Relaxed structures from a DFT study of CH3C(O)2CHC(C)O adsorbed on Mo(110)

They can include metastable forms and reference structures, such as a clean host or a free molecule. Learned potentials proposed many of the starting structures, and made any amorphous part.

A slab (C5H4Mo64O3), relaxed in rev-vdW-DF2 with the first 32 atoms held:
76
Lattice="10.9074 0 0 -3.6358 10.2836 0 0 0 25" pbc="T T F"
Mo 0 0 6
Mo 2.727 0 6
Mo 5.454 0 6
Mo 8.181 0 6
Mo -0.909 2.571 6
Mo 1.818 2.571 6
Mo 4.545 2.571 6
Mo 7.272 2.571 6
Mo -1.818 5.142 6
Mo 0.909 5.142 6
Mo 3.636 5.142 6
Mo 6.363 5.142 6
Mo -2.727 7.713 6
Mo 0 7.713 6
Mo 2.727 7.713 6
Mo 5.454 7.713 6
Mo 0.909 1.285 8.226
Mo 3.636 1.285 8.226
Mo 6.363 1.285 8.226
Mo 9.089 1.285 8.226
Mo 0 3.856 8.226
Mo 2.727 3.856 8.226
Mo 5.454 3.856 8.226
Mo 8.181 3.856 8.226
Mo -0.909 6.427 8.226
Mo 1.818 6.427 8.226
Mo 4.545 6.427 8.226
Mo 7.272 6.427 8.226
Mo -1.818 8.998 8.226
Mo 0.909 8.998 8.226
Mo 3.636 8.998 8.226
Mo 6.363 8.998 8.226
Mo 4.541 2.541 10.447
Mo 1.807 2.573 10.449
Mo 0.901 5.149 10.442
Mo -1.818 5.165 10.418
Mo -2.709 7.721 10.448
Mo 8.172 0.004 10.466
Mo 10.905 0.001 10.461
Mo 7.253 2.573 10.506
Mo 9.974 2.587 10.472
Mo 3.635 5.144 10.46
Mo 6.35 5.155 10.516
Mo 0.015 7.715 10.459
Mo 2.748 7.704 10.464
Mo 5.467 7.712 10.468
Mo -0.911 10.275 10.465
Mo 1.82 10.269 10.452
Mo 3.592 1.224 12.557
Mo 0.913 1.286 12.612
Mo 2.654 3.844 12.567
Mo -0.023 3.88 12.569
Mo -0.908 6.441 12.586
Mo 1.837 6.423 12.591
Mo 7.39 6.458 12.636
Mo -1.81 9.002 12.583
Mo 0.923 9.005 12.596
Mo 3.637 9.004 12.59
Mo 6.34 9.03 12.603
Mo 9.18 1.238 12.695
Mo 6.393 1.27 12.708
Mo 5.243 3.742 12.67
Mo 8.191 3.922 12.718
Mo 4.507 6.451 12.77
C 7.994 2.243 14.018
O 4.761 4.986 14.309
O 6.167 6.713 14.291
O 5.713 2.542 14.364
C 6.979 3.082 14.546
C 7.143 4.505 14.775
C 5.941 5.448 14.983
H 8.019 4.78 15.373
C 5.633 5.72 16.438
H 4.783 6.412 16.506
H 5.379 4.777 16.944
H 6.506 6.171 16.93

A slab (C5H4Mo64O3), relaxed in rev-vdW-DF2 with the first 32 atoms held:
76
Lattice="10.9074 0 0 -3.6358 10.2836 0 0 0 25" pbc="T T F"
Mo 0 0 6
Mo 2.727 0 6
Mo 5.454 0 6
Mo 8.181 0 6
Mo -0.909 2.571 6
Mo 1.818 2.571 6
Mo 4.545 2.571 6
Mo 7.272 2.571 6
Mo -1.818 5.142 6
Mo 0.909 5.142 6
Mo 3.636 5.142 6
Mo 6.363 5.142 6
Mo -2.727 7.713 6
Mo 0 7.713 6
Mo 2.727 7.713 6
Mo 5.454 7.713 6
Mo 0.909 1.285 8.226
Mo 3.636 1.285 8.226
Mo 6.363 1.285 8.226
Mo 9.089 1.285 8.226
Mo 0 3.856 8.226
Mo 2.727 3.856 8.226
Mo 5.454 3.856 8.226
Mo 8.181 3.856 8.226
Mo -0.909 6.427 8.226
Mo 1.818 6.427 8.226
Mo 4.545 6.427 8.226
Mo 7.272 6.427 8.226
Mo -1.818 8.998 8.226
Mo 0.909 8.998 8.226
Mo 3.636 8.998 8.226
Mo 6.363 8.998 8.226
Mo 8.18 0.004 10.447
Mo -0.906 2.567 10.444
Mo 0.9 5.149 10.421
Mo 2.716 7.719 10.432
Mo 5.446 0.01 10.484
Mo 4.537 2.533 10.463
Mo 1.829 2.559 10.478
Mo 7.283 2.562 10.469
Mo 3.649 5.126 10.485
Mo 9.083 5.145 10.488
Mo 6.377 5.16 10.472
Mo -2.714 7.72 10.457
Mo -0.005 7.716 10.466
Mo 5.472 7.717 10.472
Mo -3.633 10.28 10.465
Mo -0.918 10.27 10.453
Mo 0.948 1.262 12.589
Mo 9.059 1.311 12.605
Mo 0.037 3.844 12.62
Mo 5.559 3.829 12.617
Mo 2.586 3.967 12.618
Mo -0.863 6.446 12.567
Mo 1.822 6.412 12.631
Mo -1.837 9 12.609
Mo 0.886 8.986 12.566
Mo 3.634 9 12.611
Mo 6.371 8.975 12.592
Mo 6.417 1.165 12.699
Mo 3.647 1.292 12.72
Mo 8.325 3.831 12.666
Mo 7.237 6.408 12.723
Mo 4.421 6.507 12.662
O 3.947 3.07 13.96
C 5.613 5.558 13.969
O 5.065 1.182 14.42
O 7.808 4.942 14.415
C 6.456 4.603 14.578
C 6.191 3.217 14.797
C 4.867 2.488 14.953
H 7.047 2.623 15.136
H 3.286 1.89 16.273
C 4.222 2.465 16.314
H 4.011 3.492 16.643
H 4.906 1.988 17.029

A slab (C5H4Mo64O3), relaxed in rev-vdW-DF2 with the first 32 atoms held:
76
Lattice="10.9074 0 0 -3.6358 10.2836 0 0 0 25" pbc="T T F"
Mo 0 0 6
Mo 2.727 0 6
Mo 5.454 0 6
Mo 8.181 0 6
Mo -0.909 2.571 6
Mo 1.818 2.571 6
Mo 4.545 2.571 6
Mo 7.272 2.571 6
Mo -1.818 5.142 6
Mo 0.909 5.142 6
Mo 3.636 5.142 6
Mo 6.363 5.142 6
Mo -2.727 7.713 6
Mo 0 7.713 6
Mo 2.727 7.713 6
Mo 5.454 7.713 6
Mo 0.909 1.285 8.226
Mo 3.636 1.285 8.226
Mo 6.363 1.285 8.226
Mo 9.089 1.285 8.226
Mo 0 3.856 8.226
Mo 2.727 3.856 8.226
Mo 5.454 3.856 8.226
Mo 8.181 3.856 8.226
Mo -0.909 6.427 8.226
Mo 1.818 6.427 8.226
Mo 4.545 6.427 8.226
Mo 7.272 6.427 8.226
Mo -1.818 8.998 8.226
Mo 0.909 8.998 8.226
Mo 3.636 8.998 8.226
Mo 6.363 8.998 8.226
Mo 5.44 0.007 10.437
Mo -0.903 2.569 10.448
Mo 7.271 2.568 10.44
Mo 0.916 5.145 10.444
Mo 6.339 5.13 10.444
Mo 2.724 0.007 10.451
Mo 1.82 2.579 10.468
Mo 4.537 2.567 10.461
Mo -1.819 5.149 10.453
Mo 3.633 5.13 10.455
Mo -0.028 7.723 10.478
Mo 2.731 7.707 10.471
Mo 5.462 7.694 10.514
Mo 8.169 7.718 10.502
Mo -3.597 10.279 10.457
Mo 4.557 10.277 10.463
Mo 0.92 1.305 12.585
Mo 3.651 1.299 12.576
Mo 6.369 1.317 12.609
Mo 9.105 1.292 12.576
Mo 5.436 3.81 12.57
Mo -0.004 3.876 12.592
Mo 2.719 3.893 12.595
Mo 8.163 3.853 12.576
Mo -0.841 6.381 12.619
Mo 1.826 6.44 12.589
Mo 0.907 9.015 12.607
Mo 7.302 6.237 12.724
Mo 4.554 6.444 12.712
Mo 3.5 9.102 12.663
Mo 6.307 9.107 12.736
Mo -1.76 9.097 12.776
O -2.239 7.219 13.942
C 4.74 8.241 13.986
O 6.057 6.386 14.42
C 5.906 7.753 14.615
O -1.667 9.257 14.811
C 6.981 8.619 14.946
C -2.487 8.209 15.135
H 6.722 9.571 15.419
H -1.055 7.183 16.353
C -2.111 7.48 16.401
H 8.162 6.592 16.53
H -2.256 8.153 17.258

A slab (C5H4Mo64O3), relaxed in rev-vdW-DF2 with the first 32 atoms held:
76
Lattice="10.9074 0 0 -3.6358 10.2836 0 0 0 25" pbc="T T F"
Mo 0 0 6
Mo 2.727 0 6
Mo 5.454 0 6
Mo 8.181 0 6
Mo -0.909 2.571 6
Mo 1.818 2.571 6
Mo 4.545 2.571 6
Mo 7.272 2.571 6
Mo -1.818 5.142 6
Mo 0.909 5.142 6
Mo 3.636 5.142 6
Mo 6.363 5.142 6
Mo -2.727 7.713 6
Mo 0 7.713 6
Mo 2.727 7.713 6
Mo 5.454 7.713 6
Mo 0.909 1.285 8.226
Mo 3.636 1.285 8.226
Mo 6.363 1.285 8.226
Mo 9.089 1.285 8.226
Mo 0 3.856 8.226
Mo 2.727 3.856 8.226
Mo 5.454 3.856 8.226
Mo 8.181 3.856 8.226
Mo -0.909 6.427 8.226
Mo 1.818 6.427 8.226
Mo 4.545 6.427 8.226
Mo 7.272 6.427 8.226
Mo -1.818 8.998 8.226
Mo 0.909 8.998 8.226
Mo 3.636 8.998 8.226
Mo 6.363 8.998 8.226
Mo 5.482 0.042 10.431
Mo 9.045 5.112 10.445
Mo 0.005 7.708 10.442
Mo 4.571 10.278 10.443
Mo 2.775 0.022 10.453
Mo -0.898 2.559 10.452
Mo 1.83 2.569 10.476
Mo 4.535 2.59 10.473
Mo 7.271 2.569 10.457
Mo 6.33 5.128 10.454
Mo 0.883 5.154 10.484
Mo 3.607 5.158 10.484
Mo 2.713 7.725 10.457
Mo 5.471 7.698 10.489
Mo 8.169 7.664 10.485
Mo -3.619 10.272 10.451
Mo -1.747 9.004 12.495
Mo 9.152 1.241 12.604
Mo 0.888 1.287 12.6
Mo 6.412 1.336 12.567
Mo -0.013 3.835 12.6
Mo 2.72 3.839 12.623
Mo 8.151 3.811 12.567
Mo 5.425 3.865 12.6
Mo 4.461 6.418 12.585
Mo 3.679 9.016 12.593
Mo 3.584 1.322 12.697
Mo -1.027 6.246 12.721
Mo 1.668 6.539 12.671
Mo 6.331 9.009 12.675
Mo 1.121 9.198 12.661
Mo 7.188 6.385 12.787
C 0.068 7.685 13.737
O 6.829 7.824 14.349
O 8.586 6.443 14.383
C -0.504 8.79 14.461
O 0.3 9.926 14.485
C -1.905 8.877 14.757
C 8.122 7.651 15.011
H -2.22 9.763 15.316
C 7.881 7.376 16.481
H 7.22 6.506 16.591
H -2.067 7.171 16.976
H 7.412 8.251 16.953

A slab (C5H4Mo64O3), relaxed in rev-vdW-DF2 with the first 32 atoms held:
76
Lattice="10.9074 0 0 -3.6358 10.2836 0 0 0 25" pbc="T T F"
Mo 0 0 6
Mo 2.727 0 6
Mo 5.454 0 6
Mo 8.181 0 6
Mo -0.909 2.571 6
Mo 1.818 2.571 6
Mo 4.545 2.571 6
Mo 7.272 2.571 6
Mo -1.818 5.142 6
Mo 0.909 5.142 6
Mo 3.636 5.142 6
Mo 6.363 5.142 6
Mo -2.727 7.713 6
Mo 0 7.713 6
Mo 2.727 7.713 6
Mo 5.454 7.713 6
Mo 0.909 1.285 8.226
Mo 3.636 1.285 8.226
Mo 6.363 1.285 8.226
Mo 9.089 1.285 8.226
Mo 0 3.856 8.226
Mo 2.727 3.856 8.226
Mo 5.454 3.856 8.226
Mo 8.181 3.856 8.226
Mo -0.909 6.427 8.226
Mo 1.818 6.427 8.226
Mo 4.545 6.427 8.226
Mo 7.272 6.427 8.226
Mo -1.818 8.998 8.226
Mo 0.909 8.998 8.226
Mo 3.636 8.998 8.226
Mo 6.363 8.998 8.226
Mo 5.457 0.029 10.447
Mo 8.186 0.001 10.444
Mo 9.993 2.576 10.447
Mo 3.625 5.14 10.444
Mo 9.077 5.134 10.439
Mo -2.717 7.686 10.431
Mo 5.457 7.711 10.441
Mo 1.823 2.573 10.472
Mo 4.551 2.581 10.452
Mo 7.273 2.579 10.463
Mo 6.352 5.138 10.457
Mo 0.887 5.161 10.484
Mo -0.006 7.714 10.525
Mo 2.713 7.715 10.459
Mo -3.615 10.272 10.467
Mo -0.882 10.28 10.521
Mo 6.393 1.337 12.562
Mo 9.073 1.274 12.613
Mo 0.008 3.845 12.627
Mo 8.168 3.826 12.569
Mo 2.718 3.858 12.584
Mo 5.422 3.857 12.593
Mo 4.522 6.434 12.575
Mo 7.258 6.415 12.571
Mo 3.676 9.03 12.57
Mo 6.389 8.98 12.571
Mo 3.616 1.292 12.715
Mo 0.788 1.373 12.675
Mo -1.04 6.346 12.704
Mo 1.883 6.437 12.655
Mo -1.877 8.98 12.731
Mo 1.142 9.058 12.754
C 1.995 0.439 13.995
O 1.121 7.572 14.225
O 0.591 10.249 14.407
C -0.721 9.833 14.598
O -0.668 6.162 14.659
C -1.054 8.476 14.88
C -0.056 7.344 15.093
H -2.011 8.314 15.39
C 0.46 7.208 16.514
H 1.162 6.364 16.563
H 0.974 8.13 16.817
H -0.38 7.017 17.195
